Relaxed structures: P63/mmc SrAgP(0001) on P-3m1 ZrSe2(0001)

6 cells of SrAgP(0001) on 8 of ZrSe2(0001), with [01-10] along [11-20]; the film is strained by −0.2% and −0.2% in the plane and +0.2% along its normal. The learned potential PET-MAD placed the film on the substrate, for up to three pairs of terminations. DFT then relaxed up to 6 Å on each side of the interface, with the rest of the substrate held and the rest of the film rigid, and the same atoms of each slab alone.

The interface (36 Ag, 36 P, 64 Se, 36 Sr and 32 Zr atoms), relaxed in r2SCAN+rVV10:
204
Lattice="7.5918 0 0 0 13.1494 0 0 0 61.44" pbc="T T F"
Se 1.899 1.095 6.614
Se 5.695 1.095 6.614
Se 0.001 4.383 6.614
Se 3.797 4.383 6.614
Se 1.899 7.67 6.614
Se 5.695 7.67 6.614
Se 0.001 10.957 6.614
Se 3.797 10.957 6.614
Zr 1.893 3.279 8.176
Zr 5.689 3.279 8.176
Zr 3.791 6.566 8.176
Zr 7.587 6.566 8.176
Zr 1.893 9.853 8.176
Zr 5.689 9.853 8.176
Zr 3.791 13.141 8.176
Zr 7.587 13.141 8.176
Se 3.794 2.193 9.734
Se 7.59 2.193 9.734
Se 1.897 5.48 9.734
Se 5.692 5.48 9.734
Se 3.794 8.768 9.734
Se 7.59 8.768 9.734
Se 1.897 12.055 9.734
Se 5.692 12.055 9.734
Se 1.898 1.096 12.752
Se 5.694 1.096 12.752
Se 0 4.383 12.752
Se 3.796 4.383 12.752
Se 1.898 7.671 12.752
Se 5.694 7.671 12.752
Se 0 10.958 12.752
Se 3.796 10.958 12.752
Zr 0 0 14.32
Zr 3.796 0 14.32
Zr 1.898 3.287 14.32
Zr 5.694 3.287 14.32
Zr 0 6.575 14.32
Zr 3.796 6.575 14.32
Zr 1.898 9.862 14.32
Zr 5.694 9.862 14.32
Se 0 2.192 15.888
Se 3.796 2.192 15.888
Se 1.898 5.479 15.888
Se 5.694 5.479 15.888
Se 0 8.766 15.888
Se 3.796 8.766 15.888
Se 1.898 12.054 15.888
Se 5.694 12.054 15.888
Se 1.898 1.096 18.945
Se 5.694 1.096 18.945
Se 0 4.383 18.945
Se 3.796 4.383 18.945
Se 1.898 7.671 18.945
Se 5.694 7.671 18.945
Se 0 10.958 18.945
Se 3.796 10.958 18.945
Zr 0 0 20.512
Zr 3.796 0 20.512
Zr 1.898 3.287 20.512
Zr 5.694 3.287 20.512
Zr 0 6.575 20.512
Zr 3.796 6.575 20.512
Zr 1.898 9.862 20.512
Zr 5.694 9.862 20.512
Se 0 2.192 22.08
Se 3.796 2.192 22.08
Se 1.898 5.479 22.08
Se 5.694 5.479 22.08
Se 0 8.766 22.08
Se 3.796 8.766 22.08
Se 1.898 12.054 22.08
Se 5.694 12.054 22.08
Se 1.869 1.077 25.007
Se 5.676 1.133 25.024
Se 0.018 4.446 25.078
Se 3.819 4.424 25.07
Se 3.79 10.872 25.097
Se 7.563 10.929 25.098
Se 1.894 7.643 25.159
Se 5.695 7.674 25.158
Zr 1.898 3.263 26.541
Zr 3.797 13.121 26.523
Zr 7.525 0.048 26.578
Zr 5.742 3.356 26.613
Zr 3.825 6.556 26.684
Zr 7.564 6.614 26.735
Zr 1.843 9.851 26.654
Zr 5.714 9.891 26.712
Se 3.863 2.159 28.11
Se 1.819 12.158 28.144
Se 0.031 2.216 28.228
Se 1.901 5.38 28.272
Se 5.68 5.479 28.319
Se 0.009 8.801 28.343
Se 3.784 8.831 28.341
Se 5.646 12.122 28.254
Sr 2.389 2.703 30.593
Sr 2.777 7.04 30.646
Sr 3.179 11.215 30.554
Ag 0.028 7.029 32.345
Ag 0.109 11.382 32.265
Ag 7.535 2.597 32.416
P 1.43 0.419 32.503
Ag 3.953 0.434 32.522
P 1.465 9.205 32.498
P 1.381 4.833 32.581
Ag 3.926 4.797 32.565
Ag 4.01 9.175 32.69
P 5.105 2.624 32.752
P 5.17 6.976 32.772
P 5.234 11.396 32.806
Sr 6.494 0.418 34.575
Sr 2.612 2.608 34.629
Sr 6.477 4.812 34.584
Sr 2.62 6.987 34.645
Sr 6.547 9.2 34.581
Sr 2.626 11.409 34.612
Ag 1.393 0.427 36.716
P 3.924 0.427 36.716
P 0.128 2.619 36.716
Ag 5.189 2.619 36.716
Ag 1.393 4.81 36.716
P 3.924 4.81 36.716
P 0.128 7.002 36.716
Ag 5.189 7.002 36.716
Ag 1.393 9.193 36.716
P 3.924 9.193 36.716
P 0.128 11.385 36.716
Ag 5.189 11.385 36.716
Sr 6.454 0.427 38.783
Sr 2.659 2.619 38.783
Sr 6.454 4.81 38.783
Sr 2.659 7.002 38.783
Sr 6.454 9.193 38.783
Sr 2.659 11.385 38.783
P 1.393 0.427 40.851
Ag 3.924 0.427 40.851
Ag 0.128 2.619 40.851
P 5.189 2.619 40.851
P 1.393 4.81 40.851
Ag 3.924 4.81 40.851
Ag 0.128 7.002 40.851
P 5.189 7.002 40.851
P 1.393 9.193 40.851
Ag 3.924 9.193 40.851
Ag 0.128 11.385 40.851
P 5.189 11.385 40.851
Sr 6.454 0.427 42.918
Sr 2.659 2.619 42.918
Sr 6.454 4.81 42.918
Sr 2.659 7.002 42.918
Sr 6.454 9.193 42.918
Sr 2.659 11.385 42.918
Ag 1.393 0.427 44.986
P 3.924 0.427 44.986
P 0.128 2.619 44.986
Ag 5.189 2.619 44.986
Ag 1.393 4.81 44.986
P 3.924 4.81 44.986
P 0.128 7.002 44.986
Ag 5.189 7.002 44.986
Ag 1.393 9.193 44.986
P 3.924 9.193 44.986
P 0.128 11.385 44.986
Ag 5.189 11.385 44.986
Sr 6.454 0.427 47.053
Sr 2.659 2.619 47.053
Sr 6.454 4.81 47.053
Sr 2.659 7.002 47.053
Sr 6.454 9.193 47.053
Sr 2.659 11.385 47.053
P 1.393 0.427 49.12
Ag 3.924 0.427 49.12
Ag 0.128 2.619 49.12
P 5.189 2.619 49.12
P 1.393 4.81 49.12
Ag 3.924 4.81 49.12
Ag 0.128 7.002 49.12
P 5.189 7.002 49.12
P 1.393 9.193 49.12
Ag 3.924 9.193 49.12
Ag 0.128 11.385 49.12
P 5.189 11.385 49.12
Sr 6.494 0.426 51.153
Sr 2.605 2.618 51.211
Sr 6.494 4.809 51.153
Sr 2.605 7.001 51.211
Sr 6.494 9.193 51.153
Sr 2.605 11.384 51.211
P 3.959 0.43 53.007
P 3.959 4.813 53.007
P 3.959 9.196 53.007
Ag 5.094 2.62 53.16
Ag 5.094 7.003 53.16
Ag 5.094 11.386 53.16
P 0.125 2.62 53.389
P 0.125 7.003 53.389
P 0.125 11.386 53.389
Ag 1.527 0.425 53.458
Ag 1.527 4.808 53.458
Ag 1.527 9.191 53.458
Sr 6.341 0.431 54.913
Sr 6.341 4.814 54.913
Sr 6.341 9.198 54.913

The strained slab of P63/mmc SrAgP(0001) alone (36 Ag, 36 P and 36 Sr atoms), relaxed in r2SCAN+rVV10:
108
Lattice="7.5918 0 0 0 13.1494 0 0 0 38.4" pbc="T T F"
Sr 2.758 2.615 7.205
Sr 2.758 6.998 7.206
Sr 2.758 11.382 7.205
P 1.391 0.419 8.734
Ag 7.582 2.609 8.659
P 1.391 4.803 8.734
Ag 7.581 6.992 8.658
P 1.391 9.186 8.732
Ag 7.58 11.375 8.657
Ag 4.018 0.424 8.949
Ag 4.018 4.806 8.948
Ag 4.017 9.19 8.949
P 5.151 2.617 9.108
P 5.151 6.996 9.107
P 5.15 11.382 9.109
Sr 6.503 0.42 10.908
Sr 6.503 4.804 10.908
Sr 6.503 9.187 10.906
Sr 2.619 2.613 10.967
Sr 2.621 6.996 10.968
Sr 2.619 11.379 10.967
Ag 1.392 0.42 12.998
P 3.923 0.42 12.998
P 0.127 2.611 12.998
Ag 5.188 2.611 12.998
Ag 1.392 4.803 12.998
P 3.923 4.803 12.998
P 0.127 6.994 12.998
Ag 5.188 6.994 12.998
Ag 1.392 9.186 12.998
P 3.923 9.186 12.998
P 0.127 11.377 12.998
Ag 5.188 11.377 12.998
Sr 6.454 0.42 15.066
Sr 2.658 2.611 15.066
Sr 6.454 4.803 15.066
Sr 2.658 6.994 15.066
Sr 6.454 9.186 15.066
Sr 2.658 11.377 15.066
P 1.392 0.42 17.133
Ag 3.923 0.42 17.133
Ag 0.127 2.611 17.133
P 5.188 2.611 17.133
P 1.392 4.803 17.133
Ag 3.923 4.803 17.133
Ag 0.127 6.994 17.133
P 5.188 6.994 17.133
P 1.392 9.186 17.133
Ag 3.923 9.186 17.133
Ag 0.127 11.377 17.133
P 5.188 11.377 17.133
Sr 6.454 0.42 19.2
Sr 2.658 2.611 19.2
Sr 6.454 4.803 19.2
Sr 2.658 6.994 19.2
Sr 6.454 9.186 19.2
Sr 2.658 11.377 19.2
Ag 1.392 0.42 21.268
P 3.923 0.42 21.268
P 0.127 2.611 21.268
Ag 5.188 2.611 21.268
Ag 1.392 4.803 21.268
P 3.923 4.803 21.268
P 0.127 6.994 21.268
Ag 5.188 6.994 21.268
Ag 1.392 9.186 21.268
P 3.923 9.186 21.268
P 0.127 11.377 21.268
Ag 5.188 11.377 21.268
Sr 6.454 0.42 23.335
Sr 2.658 2.611 23.335
Sr 6.454 4.803 23.335
Sr 2.658 6.994 23.335
Sr 6.454 9.186 23.335
Sr 2.658 11.377 23.335
P 1.392 0.42 25.402
Ag 3.923 0.42 25.402
Ag 0.127 2.611 25.402
P 5.188 2.611 25.402
P 1.392 4.803 25.402
Ag 3.923 4.803 25.402
Ag 0.127 6.994 25.402
P 5.188 6.994 25.402
P 1.392 9.186 25.402
Ag 3.923 9.186 25.402
Ag 0.127 11.377 25.402
P 5.188 11.377 25.402
Sr 6.493 0.419 27.435
Sr 6.493 4.802 27.435
Sr 6.493 9.185 27.435
Sr 2.604 2.611 27.493
Sr 2.604 6.994 27.493
Sr 2.604 11.377 27.493
P 3.958 0.422 29.289
P 3.958 4.805 29.289
P 3.958 9.188 29.289
Ag 5.093 2.612 29.442
Ag 5.093 6.995 29.442
Ag 5.093 11.379 29.442
Ag 1.526 0.417 29.741
P 0.124 2.612 29.671
Ag 1.526 4.8 29.741
P 0.124 6.995 29.671
Ag 1.526 9.183 29.741
P 0.124 11.378 29.671
Sr 6.34 0.424 31.195
Sr 6.34 4.807 31.195
Sr 6.34 9.19 31.195

The interface (36 Ag, 36 P, 64 Se, 36 Sr and 32 Zr atoms), relaxed in r2SCAN+rVV10:
204
Lattice="7.5918 0 0 0 13.1494 0 0 0 64" pbc="T T F"
Se 1.899 1.095 7.384
Se 5.695 1.095 7.384
Se 0.001 4.383 7.384
Se 3.797 4.383 7.384
Se 1.899 7.67 7.384
Se 5.695 7.67 7.384
Se 0.001 10.957 7.384
Se 3.797 10.957 7.384
Zr 1.893 3.279 8.946
Zr 5.689 3.279 8.946
Zr 3.791 6.566 8.946
Zr 7.587 6.566 8.946
Zr 1.893 9.853 8.946
Zr 5.689 9.853 8.946
Zr 3.791 13.141 8.946
Zr 7.587 13.141 8.946
Se 3.794 2.193 10.503
Se 7.59 2.193 10.503
Se 1.897 5.48 10.503
Se 5.692 5.48 10.503
Se 3.794 8.768 10.503
Se 7.59 8.768 10.503
Se 1.897 12.055 10.503
Se 5.692 12.055 10.503
Se 1.898 1.096 13.522
Se 5.694 1.096 13.522
Se 0 4.383 13.522
Se 3.796 4.383 13.522
Se 1.898 7.671 13.522
Se 5.694 7.671 13.522
Se 0 10.958 13.522
Se 3.796 10.958 13.522
Zr 0 0 15.09
Zr 3.796 0 15.09
Zr 1.898 3.287 15.09
Zr 5.694 3.287 15.09
Zr 0 6.575 15.09
Zr 3.796 6.575 15.09
Zr 1.898 9.862 15.09
Zr 5.694 9.862 15.09
Se 0 2.192 16.657
Se 3.796 2.192 16.657
Se 1.898 5.479 16.657
Se 5.694 5.479 16.657
Se 0 8.766 16.657
Se 3.796 8.766 16.657
Se 1.898 12.054 16.657
Se 5.694 12.054 16.657
Se 1.898 1.096 19.715
Se 5.694 1.096 19.715
Se 0 4.383 19.715
Se 3.796 4.383 19.715
Se 1.898 7.671 19.715
Se 5.694 7.671 19.715
Se 0 10.958 19.715
Se 3.796 10.958 19.715
Zr 0 0 21.282
Zr 3.796 0 21.282
Zr 1.898 3.287 21.282
Zr 5.694 3.287 21.282
Zr 0 6.575 21.282
Zr 3.796 6.575 21.282
Zr 1.898 9.862 21.282
Zr 5.694 9.862 21.282
Se 0 2.192 22.85
Se 3.796 2.192 22.85
Se 1.898 5.479 22.85
Se 5.694 5.479 22.85
Se 0 8.766 22.85
Se 3.796 8.766 22.85
Se 1.898 12.054 22.85
Se 5.694 12.054 22.85
Se 1.883 1.129 25.846
Se 5.728 1.109 25.833
Se 3.806 10.987 25.831
Se 7.59 10.975 25.826
Se 3.805 4.42 25.869
Se 7.591 4.423 25.866
Se 1.876 7.686 25.882
Se 5.717 7.669 25.883
Zr 0.013 0.013 27.423
Zr 3.798 0.028 27.374
Zr 1.881 3.32 27.398
Zr 5.709 3.292 27.398
Zr 3.784 6.604 27.419
Zr 1.903 9.922 27.411
Zr 5.71 9.901 27.387
Zr 0.011 6.62 27.476
Se 3.808 2.223 28.918
Se 3.802 8.8 28.933
Se 0.001 2.222 29.021
Se 1.901 5.49 29.018
Se 5.694 5.486 29.039
Se 0.001 8.83 29.035
Se 1.912 12.085 28.968
Se 5.698 12.089 28.993
Ag 4.006 1.095 31.323
Ag 4.06 5.514 31.283
Ag 4.021 9.906 31.37
P 3.329 3.328 32.158
P 3.321 7.691 32.191
P 3.293 12.077 32.155
Sr 2.09 1.135 33.727
Sr 5.733 3.322 33.731
Sr 2.089 5.503 33.708
Sr 5.74 7.702 33.733
Sr 2.074 9.891 33.739
Sr 5.706 12.087 33.742
Ag 7.08 1.132 35.716
P 0.719 3.321 35.735
Ag 3.269 3.324 35.693
Ag 7.084 5.512 35.715
P 0.718 7.703 35.738
Ag 3.269 7.698 35.676
Ag 7.075 9.895 35.72
P 0.709 12.088 35.736
Ag 3.257 12.088 35.704
P 4.557 1.129 35.838
P 4.563 5.511 35.838
P 4.554 9.896 35.845
Sr 2.007 1.129 37.832
Sr 5.803 3.321 37.832
Sr 2.007 5.513 37.832
Sr 5.803 7.704 37.832
Sr 2.007 9.896 37.832
Sr 5.803 12.087 37.832
Ag 4.538 1.129 39.899
P 7.068 1.13 39.899
Ag 0.742 3.321 39.899
P 3.272 3.321 39.899
Ag 4.538 5.513 39.899
P 7.068 5.513 39.899
Ag 0.742 7.704 39.899
P 3.272 7.704 39.899
Ag 4.538 9.896 39.899
P 7.068 9.896 39.899
Ag 0.742 12.087 39.899
P 3.272 12.087 39.899
Sr 2.007 1.129 41.967
Sr 5.803 3.321 41.967
Sr 2.007 5.513 41.967
Sr 5.803 7.704 41.967
Sr 2.007 9.896 41.967
Sr 5.803 12.087 41.967
P 4.538 1.129 44.034
Ag 7.068 1.13 44.034
P 0.742 3.321 44.034
Ag 3.272 3.321 44.034
P 4.538 5.513 44.034
Ag 7.068 5.513 44.034
P 0.742 7.704 44.034
Ag 3.272 7.704 44.034
P 4.538 9.896 44.034
Ag 7.068 9.896 44.034
P 0.742 12.087 44.034
Ag 3.272 12.087 44.034
Sr 2.007 1.129 46.101
Sr 5.803 3.321 46.101
Sr 2.007 5.513 46.101
Sr 5.803 7.704 46.101
Sr 2.007 9.896 46.101
Sr 5.803 12.087 46.101
Ag 4.538 1.129 48.169
P 7.068 1.13 48.169
Ag 0.742 3.321 48.169
P 3.272 3.321 48.169
Ag 4.538 5.513 48.169
P 7.068 5.513 48.169
Ag 0.742 7.704 48.169
P 3.272 7.704 48.169
Ag 4.538 9.896 48.169
P 7.068 9.896 48.169
Ag 0.742 12.087 48.169
P 3.272 12.087 48.169
Sr 2.007 1.129 50.236
Sr 5.803 3.321 50.236
Sr 2.007 5.513 50.236
Sr 5.803 7.704 50.236
Sr 2.007 9.896 50.236
Sr 5.803 12.087 50.236
P 0.756 3.322 52.23
P 0.756 7.705 52.23
P 0.756 12.088 52.23
P 4.519 1.13 52.324
Ag 7.041 1.128 52.279
P 4.519 5.513 52.324
Ag 7.041 5.511 52.279
P 4.519 9.896 52.324
Ag 7.041 9.894 52.279
Ag 3.289 3.321 52.364
Ag 3.289 7.704 52.364
Ag 3.289 12.087 52.364
Sr 1.899 1.126 54.296
Sr 1.899 5.51 54.296
Sr 1.899 9.893 54.296
Sr 5.918 3.321 54.39
Sr 5.918 7.704 54.39
Sr 5.918 12.087 54.39
P 7.14 1.135 56.08
P 7.14 5.518 56.08
P 7.14 9.901 56.08
Ag 0.299 3.326 56.708
Ag 0.299 7.709 56.708
Ag 0.299 12.092 56.708

The strained slab of P63/mmc SrAgP(0001) alone (36 Ag, 36 P and 36 Sr atoms), relaxed in r2SCAN+rVV10:
108
Lattice="7.5918 0 0 0 13.1494 0 0 0 38.4" pbc="T T F"
Ag 4.117 1.142 6.551
Ag 4.116 5.525 6.55
Ag 4.116 9.908 6.55
P 3.377 3.333 7.156
P 3.375 7.717 7.156
P 3.377 12.1 7.156
Sr 2.143 1.141 8.84
Sr 2.143 5.524 8.841
Sr 2.143 9.907 8.84
Sr 5.694 3.33 8.908
Sr 5.693 7.714 8.907
Sr 5.693 12.097 8.907
Ag 7.101 1.14 10.878
P 0.728 3.331 10.865
Ag 3.264 3.331 10.906
Ag 7.101 5.523 10.878
P 0.728 7.715 10.865
Ag 3.264 7.715 10.906
Ag 7.101 9.906 10.877
P 0.728 12.098 10.865
Ag 3.264 12.098 10.906
P 4.567 1.139 11.016
P 4.567 5.523 11.016
P 4.567 9.906 11.016
Sr 2.022 1.14 12.998
Sr 5.818 3.331 12.998
Sr 2.022 5.523 12.998
Sr 5.818 7.714 12.998
Sr 2.022 9.906 12.998
Sr 5.818 12.098 12.998
Ag 4.553 1.14 15.065
P 7.083 1.14 15.065
Ag 0.757 3.331 15.065
P 3.288 3.331 15.065
Ag 4.553 5.523 15.065
P 7.083 5.523 15.065
Ag 0.757 7.714 15.065
P 3.288 7.714 15.065
Ag 4.553 9.906 15.065
P 7.083 9.906 15.065
Ag 0.757 12.098 15.065
P 3.288 12.098 15.065
Sr 2.022 1.14 17.132
Sr 5.818 3.331 17.132
Sr 2.022 5.523 17.132
Sr 5.818 7.714 17.132
Sr 2.022 9.906 17.132
Sr 5.818 12.098 17.132
P 4.553 1.14 19.2
Ag 7.083 1.14 19.2
P 0.757 3.331 19.2
Ag 3.288 3.331 19.2
P 4.553 5.523 19.2
Ag 7.083 5.523 19.2
P 0.757 7.714 19.2
Ag 3.288 7.714 19.2
P 4.553 9.906 19.2
Ag 7.083 9.906 19.2
P 0.757 12.098 19.2
Ag 3.288 12.098 19.2
Sr 2.022 1.14 21.267
Sr 5.818 3.331 21.267
Sr 2.022 5.523 21.267
Sr 5.818 7.714 21.267
Sr 2.022 9.906 21.267
Sr 5.818 12.098 21.267
Ag 4.553 1.14 23.334
P 7.083 1.14 23.334
Ag 0.757 3.331 23.334
P 3.288 3.331 23.334
Ag 4.553 5.523 23.334
P 7.083 5.523 23.334
Ag 0.757 7.714 23.334
P 3.288 7.714 23.334
Ag 4.553 9.906 23.334
P 7.083 9.906 23.334
Ag 0.757 12.098 23.334
P 3.288 12.098 23.334
Sr 2.022 1.14 25.402
Sr 5.818 3.331 25.402
Sr 2.022 5.523 25.402
Sr 5.818 7.714 25.402
Sr 2.022 9.906 25.402
Sr 5.818 12.098 25.402
Ag 7.056 1.138 27.445
P 0.771 3.332 27.396
Ag 7.056 5.521 27.445
P 0.771 7.715 27.396
Ag 7.056 9.905 27.445
P 0.771 12.098 27.396
P 4.535 1.14 27.49
Ag 3.305 3.331 27.53
P 4.535 5.523 27.49
Ag 3.305 7.714 27.53
P 4.535 9.906 27.49
Ag 3.305 12.098 27.53
Sr 1.914 1.136 29.462
Sr 1.914 5.52 29.462
Sr 1.914 9.903 29.462
Sr 5.933 3.331 29.556
Sr 5.933 7.714 29.556
Sr 5.933 12.097 29.556
P 7.155 1.145 31.246
P 7.155 5.528 31.246
P 7.155 9.911 31.246
Ag 0.315 3.336 31.873
Ag 0.315 7.719 31.873
Ag 0.315 12.102 31.873
